Relaxed structures from a DFT study of these cases:
- a single Cu adatom on Ti(0001)
- a 2-atom Cu cluster on Ti(0001)
- a 3-atom Cu cluster on Ti(0001)
- a 4-atom Cu cluster on Ti(0001)
- a 5-atom Cu cluster on Ti(0001)
- a 6-atom Cu cluster on Ti(0001)

They can include metastable forms and reference structures, such as a clean host or a free molecule. Learned potentials proposed many of the starting structures, and made any amorphous part.

A slab (Cu5Ti64, net moment 7.7 μB), relaxed in r2SCAN+rVV10 with the first 32 atoms held:
69
Lattice="11.712 0 0 5.856 10.1429 0 0 0 25.4" pbc="T T F"
Ti 0 0 2
Ti 2.928 0 2
Ti 5.856 0 2
Ti 8.784 0 2
Ti 1.464 2.535 2
Ti 4.392 2.535 2
Ti 7.32 2.535 2
Ti 10.248 2.535 2
Ti 2.928 5.072 2
Ti 5.856 5.072 2
Ti 8.784 5.072 2
Ti 11.712 5.072 2
Ti 4.392 7.607 2
Ti 7.32 7.607 2
Ti 10.248 7.607 2
Ti 13.176 7.607 2
Ti 2.928 1.691 4.313
Ti 5.856 1.691 4.313
Ti 8.784 1.691 4.313
Ti 11.712 1.691 4.313
Ti 4.392 4.226 4.313
Ti 7.32 4.226 4.313
Ti 10.248 4.226 4.313
Ti 13.176 4.226 4.313
Ti 5.856 6.762 4.313
Ti 8.784 6.762 4.313
Ti 11.712 6.762 4.313
Ti 14.64 6.762 4.313
Ti 7.32 9.297 4.313
Ti 10.248 9.297 4.313
Ti 13.176 9.297 4.313
Ti 16.104 9.297 4.313
Ti 5.981 5.082 6.642
Ti 7.272 7.694 6.648
Ti 8.765 0.057 6.748
Ti 4.362 2.433 6.694
Ti 8.774 4.962 6.731
Ti 14.581 5.164 6.731
Ti 10.358 7.627 6.697
Ti 16.053 7.573 6.718
Ti 5.841 0.021 6.841
Ti 10.261 2.527 6.802
Ti 1.5 2.568 6.772
Ti 7.221 2.56 6.832
Ti 11.675 5.065 6.786
Ti 13.257 7.629 6.812
Ti 8.758 10.044 6.838
Ti 5.924 10.137 6.799
Ti 4.419 4.219 8.691
Ti 8.787 6.781 8.699
Ti 5.858 6.748 8.798
Ti 16.066 9.314 8.899
Ti 2.901 1.625 8.981
Ti 11.731 1.702 8.976
Ti 8.735 1.755 8.969
Ti 13.213 4.227 9.011
Ti 11.792 6.772 8.97
Ti 13.193 9.324 8.991
Ti 5.758 1.755 9.095
Ti 7.31 4.307 9.12
Ti 10.246 4.289 9.05
Ti 10.232 9.201 9.071
Ti 14.742 6.737 9.169
Ti 7.269 9.174 9.166
Cu 3.49 3.488 10.74
Cu 5.269 5.274 10.786
Cu 9.915 6.424 10.756
Cu 7.42 6.669 10.789
Cu 5.178 7.817 10.838

A slab (Cu5Ti64, net moment 8.9 μB), relaxed in RPBE with the first 32 atoms held:
69
Lattice="11.8676 0 0 5.9338 10.2777 0 0 0 25.7376" pbc="T T F"
Ti 0 0 2.027
Ti 2.967 0 2.027
Ti 5.934 0 2.027
Ti 8.9 0 2.027
Ti 1.483 2.569 2.027
Ti 4.451 2.569 2.027
Ti 7.418 2.569 2.027
Ti 10.384 2.569 2.027
Ti 2.967 5.139 2.027
Ti 5.934 5.139 2.027
Ti 8.9 5.139 2.027
Ti 11.867 5.139 2.027
Ti 4.451 7.708 2.027
Ti 7.418 7.708 2.027
Ti 10.384 7.708 2.027
Ti 13.351 7.708 2.027
Ti 2.967 1.713 4.37
Ti 5.934 1.713 4.37
Ti 8.9 1.713 4.37
Ti 11.867 1.713 4.37
Ti 4.451 4.282 4.37
Ti 7.418 4.282 4.37
Ti 10.384 4.282 4.37
Ti 13.351 4.282 4.37
Ti 5.934 6.852 4.37
Ti 8.9 6.852 4.37
Ti 11.867 6.852 4.37
Ti 14.835 6.852 4.37
Ti 7.418 9.421 4.37
Ti 10.384 9.421 4.37
Ti 13.351 9.421 4.37
Ti 16.318 9.421 4.37
Ti 6.043 5.149 6.723
Ti 7.37 7.793 6.721
Ti 8.863 0.061 6.795
Ti 4.423 2.463 6.762
Ti 1.507 2.603 6.831
Ti 10.4 2.552 6.839
Ti 8.884 5.04 6.803
Ti 11.833 5.136 6.834
Ti 14.781 5.227 6.807
Ti 10.503 7.733 6.765
Ti 16.268 7.674 6.768
Ti 0.082 0.005 6.856
Ti 5.93 0.022 6.882
Ti 7.331 2.611 6.89
Ti 13.43 7.722 6.851
Ti 8.881 10.172 6.875
Ti 4.467 4.247 8.825
Ti 8.927 6.885 8.827
Ti 5.93 6.85 8.922
Ti 16.277 9.457 8.947
Ti 2.935 1.655 9.031
Ti 8.869 1.765 9.026
Ti 11.941 6.854 9.039
Ti 13.376 9.441 9.045
Ti 11.877 1.731 9.05
Ti 5.853 1.76 9.123
Ti 10.383 4.314 9.078
Ti 13.373 4.287 9.07
Ti 10.389 9.35 9.097
Ti 7.393 4.38 9.183
Ti 14.93 6.847 9.193
Ti 7.37 9.321 9.198
Cu 3.39 3.505 10.91
Cu 10.111 6.307 10.918
Cu 5.281 5.373 10.958
Cu 7.518 6.783 10.959
Cu 5.208 8.024 10.984

A slab (Cu5Ti64, net moment 6.3 μB), relaxed in r2SCAN+rVV10 with the first 32 atoms held:
69
Lattice="11.712 0 0 5.856 10.1429 0 0 0 25.4" pbc="T T F"
Ti 0 0 2
Ti 2.928 0 2
Ti 5.856 0 2
Ti 8.784 0 2
Ti 1.464 2.535 2
Ti 4.392 2.535 2
Ti 7.32 2.535 2
Ti 10.248 2.535 2
Ti 2.928 5.072 2
Ti 5.856 5.072 2
Ti 8.784 5.072 2
Ti 11.712 5.072 2
Ti 4.392 7.607 2
Ti 7.32 7.607 2
Ti 10.248 7.607 2
Ti 13.176 7.607 2
Ti 2.928 1.691 4.313
Ti 5.856 1.691 4.313
Ti 8.784 1.691 4.313
Ti 11.712 1.691 4.313
Ti 4.392 4.226 4.313
Ti 7.32 4.226 4.313
Ti 10.248 4.226 4.313
Ti 13.176 4.226 4.313
Ti 5.856 6.762 4.313
Ti 8.784 6.762 4.313
Ti 11.712 6.762 4.313
Ti 14.64 6.762 4.313
Ti 7.32 9.297 4.313
Ti 10.248 9.297 4.313
Ti 13.176 9.297 4.313
Ti 16.104 9.297 4.313
Ti 5.856 5.157 6.636
Ti 4.415 2.495 6.679
Ti 7.295 2.496 6.679
Ti 2.933 0.016 6.801
Ti 8.775 0.015 6.802
Ti 11.711 0.004 6.777
Ti 1.522 2.568 6.806
Ti 10.188 2.568 6.807
Ti 11.711 4.983 6.846
Ti 8.851 5.106 6.755
Ti 14.572 5.107 6.755
Ti 7.333 7.603 6.77
Ti 10.228 7.613 6.795
Ti 13.193 7.613 6.795
Ti 16.089 7.602 6.77
Ti 11.711 10.093 6.77
Ti 4.437 4.223 8.773
Ti 7.274 4.223 8.774
Ti 5.855 1.653 8.935
Ti 11.711 1.745 8.938
Ti 3.01 1.727 9.026
Ti 8.7 1.726 9.027
Ti 8.732 6.743 9.036
Ti 11.711 6.729 8.957
Ti 14.69 6.743 9.036
Ti 5.855 6.769 8.972
Ti 7.325 9.298 8.975
Ti 10.248 9.296 9.004
Ti 13.174 9.296 9.005
Ti 16.097 9.297 8.975
Ti 10.163 4.229 9.115
Ti 13.259 4.228 9.113
Cu 4.58 2.95 10.869
Cu 7.13 2.949 10.87
Cu 4.556 5.469 10.874
Cu 7.156 5.469 10.875
Cu 5.856 4.225 12.495

A slab (Cu5Ti64, net moment 7.4 μB), relaxed in RPBE with the first 32 atoms held:
69
Lattice="11.8676 0 0 5.9338 10.2777 0 0 0 25.7376" pbc="T T F"
Ti 0 0 2.027
Ti 2.967 0 2.027
Ti 5.934 0 2.027
Ti 8.9 0 2.027
Ti 1.483 2.569 2.027
Ti 4.451 2.569 2.027
Ti 7.418 2.569 2.027
Ti 10.384 2.569 2.027
Ti 2.967 5.139 2.027
Ti 5.934 5.139 2.027
Ti 8.9 5.139 2.027
Ti 11.867 5.139 2.027
Ti 4.451 7.708 2.027
Ti 7.418 7.708 2.027
Ti 10.384 7.708 2.027
Ti 13.351 7.708 2.027
Ti 2.967 1.713 4.37
Ti 5.934 1.713 4.37
Ti 8.9 1.713 4.37
Ti 11.867 1.713 4.37
Ti 4.451 4.282 4.37
Ti 7.418 4.282 4.37
Ti 10.384 4.282 4.37
Ti 13.351 4.282 4.37
Ti 5.934 6.852 4.37
Ti 8.9 6.852 4.37
Ti 11.867 6.852 4.37
Ti 14.835 6.852 4.37
Ti 7.418 9.421 4.37
Ti 10.384 9.421 4.37
Ti 13.351 9.421 4.37
Ti 16.318 9.421 4.37
Ti 4.47 2.541 6.742
Ti 7.393 2.544 6.742
Ti 5.932 5.236 6.714
Ti 2.992 0.037 6.837
Ti 8.868 0.039 6.834
Ti 11.865 0.022 6.819
Ti 8.967 5.194 6.801
Ti 14.762 5.196 6.801
Ti 4.449 7.695 6.821
Ti 7.412 7.696 6.821
Ti 11.866 10.232 6.827
Ti 1.555 2.612 6.852
Ti 10.311 2.613 6.852
Ti 11.864 5.056 6.881
Ti 10.346 7.747 6.856
Ti 13.385 7.747 6.857
Ti 4.466 4.291 8.881
Ti 7.394 4.291 8.884
Ti 5.932 1.709 8.997
Ti 11.866 1.774 8.982
Ti 11.864 6.844 8.998
Ti 7.423 9.438 9.001
Ti 16.307 9.436 8.999
Ti 3.046 1.753 9.08
Ti 8.818 1.752 9.075
Ti 10.317 4.304 9.136
Ti 13.408 4.303 9.133
Ti 8.846 6.84 9.092
Ti 14.885 6.839 9.095
Ti 5.931 6.854 9.069
Ti 10.373 9.441 9.071
Ti 13.359 9.442 9.071
Cu 4.605 2.929 11.014
Cu 7.273 2.928 11.015
Cu 4.573 5.584 11.039
Cu 7.302 5.585 11.039
Cu 5.939 4.261 12.687

A slab (Cu6Ti64, net moment 12.6 μB), relaxed in PBEsol with the first 32 atoms held:
70
Lattice="11.6044 0 0 5.8022 10.0497 0 0 0 25.1666" pbc="T T F"
Ti 0 0 1.982
Ti 2.901 0 1.982
Ti 5.802 0 1.982
Ti 8.703 0 1.982
Ti 1.45 2.512 1.982
Ti 4.352 2.512 1.982
Ti 7.253 2.512 1.982
Ti 10.154 2.512 1.982
Ti 2.901 5.025 1.982
Ti 5.802 5.025 1.982
Ti 8.703 5.025 1.982
Ti 11.604 5.025 1.982
Ti 4.352 7.537 1.982
Ti 7.253 7.537 1.982
Ti 10.154 7.537 1.982
Ti 13.055 7.537 1.982
Ti 2.901 1.675 4.273
Ti 5.802 1.675 4.273
Ti 8.703 1.675 4.273
Ti 11.604 1.675 4.273
Ti 4.352 4.187 4.273
Ti 7.253 4.187 4.273
Ti 10.154 4.187 4.273
Ti 13.055 4.187 4.273
Ti 5.802 6.7 4.273
Ti 8.703 6.7 4.273
Ti 11.604 6.7 4.273
Ti 14.506 6.7 4.273
Ti 7.253 9.212 4.273
Ti 10.154 9.212 4.273
Ti 13.055 9.212 4.273
Ti 15.956 9.212 4.273
Ti 0.028 0.042 6.579
Ti 5.769 0.004 6.577
Ti 8.688 0.043 6.561
Ti 2.926 4.987 6.578
Ti 4.394 7.529 6.562
Ti 13.024 7.503 6.56
Ti 2.754 0.039 6.661
Ti 4.396 2.357 6.663
Ti 7.178 2.476 6.745
Ti 10.098 2.541 6.654
Ti 1.567 2.623 6.664
Ti 8.701 5.022 6.677
Ti 11.693 4.978 6.745
Ti 5.867 5.066 6.654
Ti 10.162 7.463 6.654
Ti 7.248 7.638 6.742
Ti 11.683 1.801 8.712
Ti 4.426 4.061 8.706
Ti 14.542 6.696 8.682
Ti 10.015 9.215 8.703
Ti 13.036 9.174 8.684
Ti 15.943 9.252 8.678
Ti 10.164 4.219 8.849
Ti 8.667 6.697 8.848
Ti 2.906 1.673 8.918
Ti 8.773 1.654 8.902
Ti 7.27 4.163 8.862
Ti 5.747 6.651 8.903
Ti 11.588 6.768 8.905
Ti 5.83 1.492 8.971
Ti 13.208 4.292 8.974
Ti 7.087 9.291 8.973
Cu 10.788 0.397 10.657
Cu 3.656 5.532 10.655
Cu 11.666 9.151 10.656
Cu 13.427 7.378 10.756
Cu 15.905 7.946 10.752
Cu 14.174 9.814 10.755

A slab (Cu6Ti64, net moment 12.1 μB), relaxed in PBEsol with the first 32 atoms held:
70
Lattice="11.6044 0 0 5.8022 10.0497 0 0 0 25.1666" pbc="T T F"
Ti 0 0 1.982
Ti 2.901 0 1.982
Ti 5.802 0 1.982
Ti 8.703 0 1.982
Ti 1.45 2.512 1.982
Ti 4.352 2.512 1.982
Ti 7.253 2.512 1.982
Ti 10.154 2.512 1.982
Ti 2.901 5.025 1.982
Ti 5.802 5.025 1.982
Ti 8.703 5.025 1.982
Ti 11.604 5.025 1.982
Ti 4.352 7.537 1.982
Ti 7.253 7.537 1.982
Ti 10.154 7.537 1.982
Ti 13.055 7.537 1.982
Ti 2.901 1.675 4.273
Ti 5.802 1.675 4.273
Ti 8.703 1.675 4.273
Ti 11.604 1.675 4.273
Ti 4.352 4.187 4.273
Ti 7.253 4.187 4.273
Ti 10.154 4.187 4.273
Ti 13.055 4.187 4.273
Ti 5.802 6.7 4.273
Ti 8.703 6.7 4.273
Ti 11.604 6.7 4.273
Ti 14.506 6.7 4.273
Ti 7.253 9.212 4.273
Ti 10.154 9.212 4.273
Ti 13.055 9.212 4.273
Ti 15.956 9.212 4.273
Ti 13.054 2.514 6.494
Ti 10.084 2.517 6.58
Ti 2.94 5.084 6.579
Ti 8.733 9.99 6.58
Ti 5.848 0.096 6.699
Ti 4.354 2.599 6.659
Ti 7.133 2.55 6.661
Ti 8.645 4.974 6.671
Ti 11.528 4.984 6.66
Ti 5.787 5.101 6.672
Ti 10.181 7.415 6.66
Ti 7.326 7.514 6.672
Ti 12.948 7.529 6.701
Ti 4.444 7.624 6.662
Ti 5.875 10.006 6.66
Ti 14.565 9.961 6.702
Ti 2.844 1.605 8.678
Ti 8.556 1.673 8.742
Ti 11.569 1.764 8.679
Ti 13.147 4.18 8.678
Ti 14.576 6.832 8.741
Ti 10.23 9.09 8.739
Ti 10.091 4.118 8.875
Ti 7.173 4.183 8.861
Ti 4.321 4.281 8.876
Ti 8.75 6.635 8.861
Ti 5.837 6.777 8.862
Ti 7.346 9.196 8.876
Ti 13.054 9.215 8.892
Ti 5.639 1.676 8.97
Ti 11.687 6.564 8.971
Ti 16.037 9.359 8.972
Cu 3.648 0.531 10.672
Cu 1.183 1.066 10.715
Cu 10.239 1.607 10.674
Cu 2.84 3.008 10.715
Cu 11.934 3.473 10.714
Cu 13.675 5.411 10.673

A slab (Cu6Ti64, net moment 13.7 μB), relaxed in PBEsol with the first 32 atoms held:
70
Lattice="11.6044 0 0 5.8022 10.0497 0 0 0 25.1666" pbc="T T F"
Ti 0 0 1.982
Ti 2.901 0 1.982
Ti 5.802 0 1.982
Ti 8.703 0 1.982
Ti 1.45 2.512 1.982
Ti 4.352 2.512 1.982
Ti 7.253 2.512 1.982
Ti 10.154 2.512 1.982
Ti 2.901 5.025 1.982
Ti 5.802 5.025 1.982
Ti 8.703 5.025 1.982
Ti 11.604 5.025 1.982
Ti 4.352 7.537 1.982
Ti 7.253 7.537 1.982
Ti 10.154 7.537 1.982
Ti 13.055 7.537 1.982
Ti 2.901 1.675 4.273
Ti 5.802 1.675 4.273
Ti 8.703 1.675 4.273
Ti 11.604 1.675 4.273
Ti 4.352 4.187 4.273
Ti 7.253 4.187 4.273
Ti 10.154 4.187 4.273
Ti 13.055 4.187 4.273
Ti 5.802 6.7 4.273
Ti 8.703 6.7 4.273
Ti 11.604 6.7 4.273
Ti 14.506 6.7 4.273
Ti 7.253 9.212 4.273
Ti 10.154 9.212 4.273
Ti 13.055 9.212 4.273
Ti 15.956 9.212 4.273
Ti 5.807 5.042 6.484
Ti 4.36 2.414 6.567
Ti 7.229 2.428 6.57
Ti 8.774 5.066 6.623
Ti 14.422 5.082 6.621
Ti 7.282 7.547 6.606
Ti 15.925 7.544 6.605
Ti 8.678 0.013 6.681
Ti 1.537 2.54 6.704
Ti 10.062 2.526 6.709
Ti 11.602 4.904 6.729
Ti 10.132 7.545 6.671
Ti 13.083 7.563 6.678
Ti 5.808 10.036 6.689
Ti 8.701 10.046 6.698
Ti 11.598 9.958 6.661
Ti 4.346 4.141 8.615
Ti 7.242 4.147 8.634
Ti 5.797 6.643 8.695
Ti 5.797 1.629 8.808
Ti 11.605 1.718 8.786
Ti 11.607 6.663 8.771
Ti 15.956 9.195 8.841
Ti 2.973 1.674 8.899
Ti 8.616 1.684 8.905
Ti 10.076 4.183 8.94
Ti 13.132 4.188 8.944
Ti 8.648 6.682 8.853
Ti 14.558 6.693 8.868
Ti 7.216 9.167 8.877
Ti 10.15 9.185 8.873
Ti 13.05 9.2 8.883
Cu 7.071 2.948 10.742
Cu 4.519 2.951 10.733
Cu 4.525 5.534 10.697
Cu 7.054 5.568 10.7
Cu 5.692 7.879 10.721
Cu 5.797 4.283 12.313

A slab (Cu6Ti64, net moment 12.7 μB), relaxed in PBEsol with the first 32 atoms held:
70
Lattice="11.6044 0 0 5.8022 10.0497 0 0 0 25.1666" pbc="T T F"
Ti 0 0 1.982
Ti 2.901 0 1.982
Ti 5.802 0 1.982
Ti 8.703 0 1.982
Ti 1.45 2.512 1.982
Ti 4.352 2.512 1.982
Ti 7.253 2.512 1.982
Ti 10.154 2.512 1.982
Ti 2.901 5.025 1.982
Ti 5.802 5.025 1.982
Ti 8.703 5.025 1.982
Ti 11.604 5.025 1.982
Ti 4.352 7.537 1.982
Ti 7.253 7.537 1.982
Ti 10.154 7.537 1.982
Ti 13.055 7.537 1.982
Ti 2.901 1.675 4.273
Ti 5.802 1.675 4.273
Ti 8.703 1.675 4.273
Ti 11.604 1.675 4.273
Ti 4.352 4.187 4.273
Ti 7.253 4.187 4.273
Ti 10.154 4.187 4.273
Ti 13.055 4.187 4.273
Ti 5.802 6.7 4.273
Ti 8.703 6.7 4.273
Ti 11.604 6.7 4.273
Ti 14.506 6.7 4.273
Ti 7.253 9.212 4.273
Ti 10.154 9.212 4.273
Ti 13.055 9.212 4.273
Ti 15.956 9.212 4.273
Ti 5.927 5.032 6.542
Ti 7.197 7.646 6.534
Ti 8.637 0.072 6.615
Ti 4.314 2.401 6.586
Ti 8.688 4.917 6.622
Ti 11.564 5.043 6.649
Ti 14.465 5.108 6.639
Ti 15.889 7.498 6.579
Ti 10.299 7.575 6.594
Ti 0.096 0.026 6.683
Ti 5.797 0.025 6.69
Ti 10.183 2.456 6.678
Ti 13.056 2.545 6.683
Ti 13.144 7.545 6.722
Ti 8.693 9.929 6.722
Ti 7.164 2.568 6.753
Ti 4.41 4.142 8.601
Ti 8.725 6.751 8.586
Ti 5.793 6.713 8.67
Ti 15.902 9.242 8.687
Ti 2.869 1.634 8.823
Ti 8.678 1.714 8.825
Ti 10.157 4.192 8.825
Ti 13.079 4.213 8.84
Ti 13.077 9.243 8.838
Ti 5.704 1.702 8.9
Ti 11.616 1.669 8.883
Ti 11.66 6.681 8.854
Ti 10.18 9.139 8.883
Ti 7.245 4.322 8.972
Ti 14.635 6.665 8.994
Ti 7.182 9.111 8.982
Cu 3.262 3.536 10.614
Cu 9.792 6.018 10.614
Cu 5.044 5.387 10.704
Cu 7.32 6.571 10.691
Cu 5.199 7.933 10.71
Cu 5.87 6.604 12.578

A slab (Cu6Ti64, net moment 8 μB), relaxed in r2SCAN+rVV10 with the first 32 atoms held:
70
Lattice="11.712 0 0 5.856 10.1429 0 0 0 25.4" pbc="T T F"
Ti 0 0 2
Ti 2.928 0 2
Ti 5.856 0 2
Ti 8.784 0 2
Ti 1.464 2.535 2
Ti 4.392 2.535 2
Ti 7.32 2.535 2
Ti 10.248 2.535 2
Ti 2.928 5.072 2
Ti 5.856 5.072 2
Ti 8.784 5.072 2
Ti 11.712 5.072 2
Ti 4.392 7.607 2
Ti 7.32 7.607 2
Ti 10.248 7.607 2
Ti 13.176 7.607 2
Ti 2.928 1.691 4.313
Ti 5.856 1.691 4.313
Ti 8.784 1.691 4.313
Ti 11.712 1.691 4.313
Ti 4.392 4.226 4.313
Ti 7.32 4.226 4.313
Ti 10.248 4.226 4.313
Ti 13.176 4.226 4.313
Ti 5.856 6.762 4.313
Ti 8.784 6.762 4.313
Ti 11.712 6.762 4.313
Ti 14.64 6.762 4.313
Ti 7.32 9.297 4.313
Ti 10.248 9.297 4.313
Ti 13.176 9.297 4.313
Ti 16.104 9.297 4.313
Ti 5.791 0.006 6.738
Ti 8.777 0.027 6.666
Ti 0.041 0.054 6.736
Ti 2.953 5.012 6.738
Ti 4.421 7.597 6.667
Ti 13.156 7.586 6.667
Ti 4.441 2.485 6.795
Ti 7.279 2.481 6.824
Ti 10.213 2.528 6.768
Ti 13.194 2.602 6.795
Ti 5.874 5.103 6.77
Ti 8.786 5.07 6.769
Ti 11.777 5.062 6.824
Ti 10.274 7.578 6.768
Ti 7.291 7.667 6.823
Ti 8.718 10.121 6.795
Ti 14.662 6.774 8.815
Ti 13.176 9.272 8.814
Ti 16.084 9.311 8.813
Ti 2.928 1.688 8.982
Ti 8.826 1.655 9.027
Ti 11.736 1.756 8.951
Ti 4.438 4.173 8.951
Ti 7.327 4.19 8.961
Ti 10.278 4.248 8.961
Ti 5.805 6.739 9.032
Ti 8.752 6.773 8.959
Ti 11.722 6.814 9.029
Ti 10.182 9.283 8.952
Ti 5.886 1.577 9.115
Ti 13.259 4.307 9.115
Ti 7.208 9.327 9.113
Cu 11.07 0.107 10.859
Cu 3.348 5.576 10.859
Cu 13.485 7.554 10.884
Cu 15.998 7.902 10.884
Cu 11.943 9.533 10.86
Cu 14.441 9.904 10.883

A slab (Cu6Ti64, net moment 8.7 μB), relaxed in RPBE with the first 32 atoms held:
70
Lattice="11.8676 0 0 5.9338 10.2777 0 0 0 25.7376" pbc="T T F"
Ti 0 0 2.027
Ti 2.967 0 2.027
Ti 5.934 0 2.027
Ti 8.9 0 2.027
Ti 1.483 2.569 2.027
Ti 4.451 2.569 2.027
Ti 7.418 2.569 2.027
Ti 10.384 2.569 2.027
Ti 2.967 5.139 2.027
Ti 5.934 5.139 2.027
Ti 8.9 5.139 2.027
Ti 11.867 5.139 2.027
Ti 4.451 7.708 2.027
Ti 7.418 7.708 2.027
Ti 10.384 7.708 2.027
Ti 13.351 7.708 2.027
Ti 2.967 1.713 4.37
Ti 5.934 1.713 4.37
Ti 8.9 1.713 4.37
Ti 11.867 1.713 4.37
Ti 4.451 4.282 4.37
Ti 7.418 4.282 4.37
Ti 10.384 4.282 4.37
Ti 13.351 4.282 4.37
Ti 5.934 6.852 4.37
Ti 8.9 6.852 4.37
Ti 11.867 6.852 4.37
Ti 14.835 6.852 4.37
Ti 7.418 9.421 4.37
Ti 10.384 9.421 4.37
Ti 13.351 9.421 4.37
Ti 16.318 9.421 4.37
Ti 8.909 0.021 6.749
Ti 4.465 7.693 6.745
Ti 13.335 7.7 6.747
Ti 0.046 0.01 6.779
Ti 5.907 0.028 6.775
Ti 7.423 2.547 6.837
Ti 10.403 2.54 6.846
Ti 1.484 2.562 6.848
Ti 4.452 2.573 6.848
Ti 2.965 5.096 6.778
Ti 5.915 5.139 6.844
Ti 8.902 5.134 6.833
Ti 11.896 5.149 6.834
Ti 7.396 7.721 6.833
Ti 10.407 7.723 6.841
Ti 8.909 10.271 6.846
Ti 14.836 6.846 8.949
Ti 13.354 9.424 8.947
Ti 16.328 9.418 8.949
Ti 7.418 4.275 9.029
Ti 10.395 4.28 9.023
Ti 8.901 6.854 9.02
Ti 2.973 1.708 9.097
Ti 5.938 1.701 9.066
Ti 8.903 1.702 9.076
Ti 11.873 1.685 9.081
Ti 4.435 4.293 9.079
Ti 13.367 4.284 9.067
Ti 5.929 6.857 9.072
Ti 11.883 6.852 9.074
Ti 7.413 9.425 9.068
Ti 10.413 9.43 9.074
Cu 14.815 5.486 11.022
Cu 13.518 7.813 11.026
Cu 16.151 7.792 11.027
Cu 12.187 10.123 11.019
Cu 14.851 10.082 11.026
Cu 17.517 10.077 11.023

A slab (Cu6Ti64, net moment 7.4 μB), relaxed in r2SCAN+rVV10 with the first 32 atoms held:
70
Lattice="11.712 0 0 5.856 10.1429 0 0 0 25.4" pbc="T T F"
Ti 0 0 2
Ti 2.928 0 2
Ti 5.856 0 2
Ti 8.784 0 2
Ti 1.464 2.535 2
Ti 4.392 2.535 2
Ti 7.32 2.535 2
Ti 10.248 2.535 2
Ti 2.928 5.072 2
Ti 5.856 5.072 2
Ti 8.784 5.072 2
Ti 11.712 5.072 2
Ti 4.392 7.607 2
Ti 7.32 7.607 2
Ti 10.248 7.607 2
Ti 13.176 7.607 2
Ti 2.928 1.691 4.313
Ti 5.856 1.691 4.313
Ti 8.784 1.691 4.313
Ti 11.712 1.691 4.313
Ti 4.392 4.226 4.313
Ti 7.32 4.226 4.313
Ti 10.248 4.226 4.313
Ti 13.176 4.226 4.313
Ti 5.856 6.762 4.313
Ti 8.784 6.762 4.313
Ti 11.712 6.762 4.313
Ti 14.64 6.762 4.313
Ti 7.32 9.297 4.313
Ti 10.248 9.297 4.313
Ti 13.176 9.297 4.313
Ti 16.104 9.297 4.313
Ti 5.855 5.081 6.569
Ti 4.408 2.477 6.694
Ti 7.301 2.475 6.694
Ti 8.826 5.144 6.75
Ti 7.36 7.634 6.737
Ti 16.064 7.634 6.736
Ti 2.91 0.03 6.822
Ti 8.801 0.029 6.823
Ti 1.54 2.584 6.815
Ti 10.171 2.585 6.809
Ti 11.712 5 6.837
Ti 14.598 5.142 6.753
Ti 10.237 7.611 6.799
Ti 13.184 7.614 6.799
Ti 5.855 10.13 6.784
Ti 11.711 10.111 6.777
Ti 4.427 4.22 8.765
Ti 7.287 4.22 8.764
Ti 5.856 6.695 8.801
Ti 11.708 1.738 8.921
Ti 5.853 1.679 8.98
Ti 11.713 6.735 8.967
Ti 7.295 9.278 9.034
Ti 10.239 9.304 8.996
Ti 13.181 9.307 8.998
Ti 16.128 9.276 9.035
Ti 3.009 1.737 9.065
Ti 8.699 1.743 9.065
Ti 10.157 4.257 9.096
Ti 13.27 4.258 9.101
Ti 8.713 6.782 9.063
Ti 14.708 6.784 9.061
Cu 4.575 3.068 10.9
Cu 7.122 3.067 10.898
Cu 4.587 5.603 10.867
Cu 7.118 5.6 10.867
Cu 5.854 7.857 10.872
Cu 5.851 4.369 12.514

A slab (Cu6Ti64, net moment 8.3 μB), relaxed in RPBE with the first 32 atoms held:
70
Lattice="11.8676 0 0 5.9338 10.2777 0 0 0 25.7376" pbc="T T F"
Ti 0 0 2.027
Ti 2.967 0 2.027
Ti 5.934 0 2.027
Ti 8.9 0 2.027
Ti 1.483 2.569 2.027
Ti 4.451 2.569 2.027
Ti 7.418 2.569 2.027
Ti 10.384 2.569 2.027
Ti 2.967 5.139 2.027
Ti 5.934 5.139 2.027
Ti 8.9 5.139 2.027
Ti 11.867 5.139 2.027
Ti 4.451 7.708 2.027
Ti 7.418 7.708 2.027
Ti 10.384 7.708 2.027
Ti 13.351 7.708 2.027
Ti 2.967 1.713 4.37
Ti 5.934 1.713 4.37
Ti 8.9 1.713 4.37
Ti 11.867 1.713 4.37
Ti 4.451 4.282 4.37
Ti 7.418 4.282 4.37
Ti 10.384 4.282 4.37
Ti 13.351 4.282 4.37
Ti 5.934 6.852 4.37
Ti 8.9 6.852 4.37
Ti 11.867 6.852 4.37
Ti 14.835 6.852 4.37
Ti 7.418 9.421 4.37
Ti 10.384 9.421 4.37
Ti 13.351 9.421 4.37
Ti 16.318 9.421 4.37
Ti 4.459 2.507 6.748
Ti 7.404 2.516 6.749
Ti 5.941 5.167 6.666
Ti 8.892 0.029 6.842
Ti 8.958 5.196 6.803
Ti 14.772 5.205 6.804
Ti 7.443 7.724 6.794
Ti 16.293 7.714 6.789
Ti 11.867 10.23 6.826
Ti 5.942 10.266 6.837
Ti 2.962 0.022 6.851
Ti 1.559 2.612 6.863
Ti 10.31 2.601 6.864
Ti 11.868 5.057 6.876
Ti 10.362 7.726 6.851
Ti 13.382 7.732 6.854
Ti 4.464 4.27 8.865
Ti 7.404 4.272 8.877
Ti 5.935 6.803 8.942
Ti 5.933 1.708 9.029
Ti 11.871 1.752 8.99
Ti 11.873 6.834 9
Ti 3.037 1.736 9.104
Ti 8.825 1.741 9.106
Ti 10.332 4.3 9.129
Ti 13.411 4.305 9.135
Ti 8.846 6.851 9.094
Ti 14.898 6.859 9.106
Ti 7.399 9.407 9.079
Ti 10.375 9.431 9.063
Ti 13.357 9.436 9.067
Ti 16.323 9.421 9.05
Cu 4.595 3.007 11.028
Cu 7.267 3.002 11.033
Cu 4.622 5.678 11.017
Cu 7.24 5.7 11.017
Cu 5.852 8.132 11.006
Cu 5.935 4.356 12.687
